Relaxed surfaces of Sc4SiN3 (P63/mmc)

Miller indices refer to the conventional cell with roughly a = 3.2 Å, c = 23.8 Å. A slab's termination, or an adsorbate's site, needn't be the most stable one. Unless it was free, the lattice is the bulk crystal's, which may come from another functional.

A (10-10) slab with N added as an adsorbate (N37Sc48Si12), relaxed in RPBE with the first 80 atoms held:
97
Lattice="6.4625 0 0 0 24.0505 0 0 0 27.9589" pbc="T T F"
Si 0 18.038 6.749
Si 3.231 18.038 6.749
Sc 1.616 15.747 7.199
Sc 4.847 15.747 7.199
Sc 1.616 20.329 7.199
Sc 4.847 20.329 7.199
N 0 14.63 8.068
N 3.231 14.63 8.068
N 0 21.446 8.068
N 3.231 21.446 8.068
Si 1.616 18.038 8.792
Si 4.847 18.038 8.792
Sc 1.616 13.303 9.112
Sc 4.847 13.303 9.112
Sc 1.616 22.772 9.112
Sc 4.847 22.772 9.112
N 0 0 9.931
N 3.231 0 9.931
N 0 12.025 9.931
N 3.231 12.025 9.931
Sc 0 15.858 9.931
Sc 3.231 15.858 9.931
Sc 0 20.217 9.931
Sc 3.231 20.217 9.931
Sc 1.616 1.276 10.864
Sc 4.847 1.276 10.864
Sc 1.616 10.749 10.864
Sc 4.847 10.749 10.864
N 1.616 14.694 10.864
N 4.847 14.694 10.864
N 1.616 21.381 10.864
N 4.847 21.381 10.864
N 0 2.669 11.797
N 3.231 2.669 11.797
N 0 9.356 11.797
N 3.231 9.356 11.797
Sc 0 13.302 11.797
Sc 3.231 13.302 11.797
Si 0 18.038 11.797
Si 3.231 18.038 11.797
Sc 0 22.774 11.797
Sc 3.231 22.774 11.797
N 1.616 0 12.729
N 4.847 0 12.729
Sc 1.616 3.833 12.729
Sc 4.847 3.833 12.729
Sc 1.616 8.192 12.729
Sc 4.847 8.192 12.729
N 1.616 12.025 12.729
N 4.847 12.025 12.729
Sc 1.616 15.858 12.729
Sc 4.847 15.858 12.729
Sc 1.616 20.217 12.729
Sc 4.847 20.217 12.729
Sc 0 1.276 13.662
Sc 3.231 1.276 13.662
Si 0 6.013 13.662
Si 3.231 6.013 13.662
Sc 0 10.749 13.662
Sc 3.231 10.749 13.662
N 0 14.694 13.662
N 3.231 14.694 13.662
N 0 21.381 13.662
N 3.231 21.381 13.662
N 1.616 2.669 14.595
N 4.847 2.669 14.595
N 1.616 9.356 14.595
N 4.847 9.356 14.595
Sc 1.616 13.302 14.595
Sc 4.847 13.302 14.595
Sc 1.616 22.774 14.595
Sc 4.847 22.774 14.595
N 0 0 15.528
N 3.231 0 15.528
Sc 0 3.833 15.528
Sc 3.231 3.833 15.528
Sc 0 8.192 15.528
Sc 3.231 8.192 15.528
N 0 12.025 15.528
N 3.231 12.025 15.528
Sc 1.624 1.293 16.371
Sc 4.838 1.293 16.371
Sc 1.617 10.748 16.351
Sc 4.846 10.748 16.351
Si 1.48 6.031 16.693
Si 4.983 6.031 16.693
N 0 2.605 17.295
N 3.231 2.571 17.36
N 0 9.423 17.384
N 3.231 9.444 17.394
Sc 1.539 3.74 18.342
Sc 4.924 3.74 18.342
Sc 1.622 8.308 18.25
Sc 4.841 8.308 18.25
Si 3.231 6.045 18.545
Si 0 6.114 18.955
N 0 4.498 19.543

A (10-10) slab with N added as an adsorbate (N37Sc48Si12), relaxed in RPBE with the first 80 atoms held:
97
Lattice="6.4625 0 0 0 24.0505 0 0 0 27.9589" pbc="T T F"
Si 0 18.038 6.749
Si 3.231 18.038 6.749
Sc 1.616 15.747 7.199
Sc 4.847 15.747 7.199
Sc 1.616 20.329 7.199
Sc 4.847 20.329 7.199
N 0 14.63 8.068
N 3.231 14.63 8.068
N 0 21.446 8.068
N 3.231 21.446 8.068
Si 1.616 18.038 8.792
Si 4.847 18.038 8.792
Sc 1.616 13.303 9.112
Sc 4.847 13.303 9.112
Sc 1.616 22.772 9.112
Sc 4.847 22.772 9.112
N 0 0 9.931
N 3.231 0 9.931
N 0 12.025 9.931
N 3.231 12.025 9.931
Sc 0 15.858 9.931
Sc 3.231 15.858 9.931
Sc 0 20.217 9.931
Sc 3.231 20.217 9.931
Sc 1.616 1.276 10.864
Sc 4.847 1.276 10.864
Sc 1.616 10.749 10.864
Sc 4.847 10.749 10.864
N 1.616 14.694 10.864
N 4.847 14.694 10.864
N 1.616 21.381 10.864
N 4.847 21.381 10.864
N 0 2.669 11.797
N 3.231 2.669 11.797
N 0 9.356 11.797
N 3.231 9.356 11.797
Sc 0 13.302 11.797
Sc 3.231 13.302 11.797
Si 0 18.038 11.797
Si 3.231 18.038 11.797
Sc 0 22.774 11.797
Sc 3.231 22.774 11.797
N 1.616 0 12.729
N 4.847 0 12.729
Sc 1.616 3.833 12.729
Sc 4.847 3.833 12.729
Sc 1.616 8.192 12.729
Sc 4.847 8.192 12.729
N 1.616 12.025 12.729
N 4.847 12.025 12.729
Sc 1.616 15.858 12.729
Sc 4.847 15.858 12.729
Sc 1.616 20.217 12.729
Sc 4.847 20.217 12.729
Sc 0 1.276 13.662
Sc 3.231 1.276 13.662
Si 0 6.013 13.662
Si 3.231 6.013 13.662
Sc 0 10.749 13.662
Sc 3.231 10.749 13.662
N 0 14.694 13.662
N 3.231 14.694 13.662
N 0 21.381 13.662
N 3.231 21.381 13.662
N 1.616 2.669 14.595
N 4.847 2.669 14.595
N 1.616 9.356 14.595
N 4.847 9.356 14.595
Sc 1.616 13.302 14.595
Sc 4.847 13.302 14.595
Sc 1.616 22.774 14.595
Sc 4.847 22.774 14.595
N 0 0 15.528
N 3.231 0 15.528
Sc 0 3.833 15.528
Sc 3.231 3.833 15.528
Sc 0 8.192 15.528
Sc 3.231 8.192 15.528
N 0 12.025 15.528
N 3.231 12.025 15.528
N 1.616 18.038 12.747
Sc 1.616 1.277 16.348
Sc 4.847 1.278 16.348
Sc 1.616 10.749 16.348
Sc 4.847 10.748 16.348
Si 1.616 6.013 16.674
Si 4.847 6.013 16.674
N 0 2.602 17.392
N 3.231 2.602 17.392
N 0 9.423 17.392
N 3.231 9.423 17.392
Sc 1.616 3.721 18.258
Sc 4.847 3.722 18.257
Sc 1.616 8.304 18.258
Sc 4.847 8.303 18.257
Si 0 6.013 18.694
Si 3.232 6.013 18.694
